Triclinic RbScC2S5O from first principles

RbScC2S5O was derived from RbAlC2O6 (R-3; itself a constructed crystal) by replacing Al by Sc, then replacing 83.3% of the O by S in an ordered pattern.

How was it computed?
r2SCAN: meta-GGA DFT (our DFT code), gave the structure
HSE06: hybrid DFT (Quantum ESPRESSO), at the r2SCAN geometry

Computing times, on virtual CPUs of a shared AMD EPYC server
Method | k-points | One run
r2SCAN (our DFT code) | 6×6×6 | 2.4 min on 1 CPU
mBEEF (VASP) | 6×6×6 | not given
HSE06 (Quantum ESPRESSO) | 3×3×3 | not given
One run is the wall time to compute the 10-atom cell from scratch, at fixed geometry with those k-points, plus any analysis of its bands, orbitals and charges, which differs between methods.

An atom moved by 0.9 Å as the cell relaxed, so its bonds may not be those that it was built with. The cell's proportions changed by 25% as it relaxed. The HSE06 k-mesh misses a band edge, which was reached by a step of 0.28 eV along the r2SCAN bands. The formation energy's elemental references include diamond-cubic C and the S8 molecule.

Where are the atoms?
The crystal is triclinic, P1 (No. 1), with a = 5.652 Å, b = 5.765 Å, c = 8.160 Å, α = 70.6°, β = 85.0°, γ = 63.8°. Its sites are C (0.196, 0.559, 0.683), (0.803, 0.411, 0.314); S (0.487, 0.269, 0.709), (0.551, 0.742, 0.277), (0.194, 0.855, 0.685), (0.905, 0.542, 0.671), (0.121, 0.378, 0.273); O (0.748, 0.210, 0.352); Sc (0.530, 0.001, 0.495); Rb (0.966, 0.033, 0.041).

What does the calculation predict?
Band gap (eV): r2SCAN gives 1.42, HSE06 gives 2.16
Formation energy (eV/atom): r2SCAN gives −0.862
Volume per atom (Å³): r2SCAN gives 22.44
Mean static permittivity: r2SCAN gives 10.1

In r2SCAN the gap is indirect; the valence edge is mainly S p; the conduction edge is mainly C p and Sc d. Local-orbital PBEsol in the program SIESTA has no result, as its relaxation didn't settle in 14 steps.

What is known of its stability?
At 0 K, r2SCAN finds no imaginary vibration at the zone centre.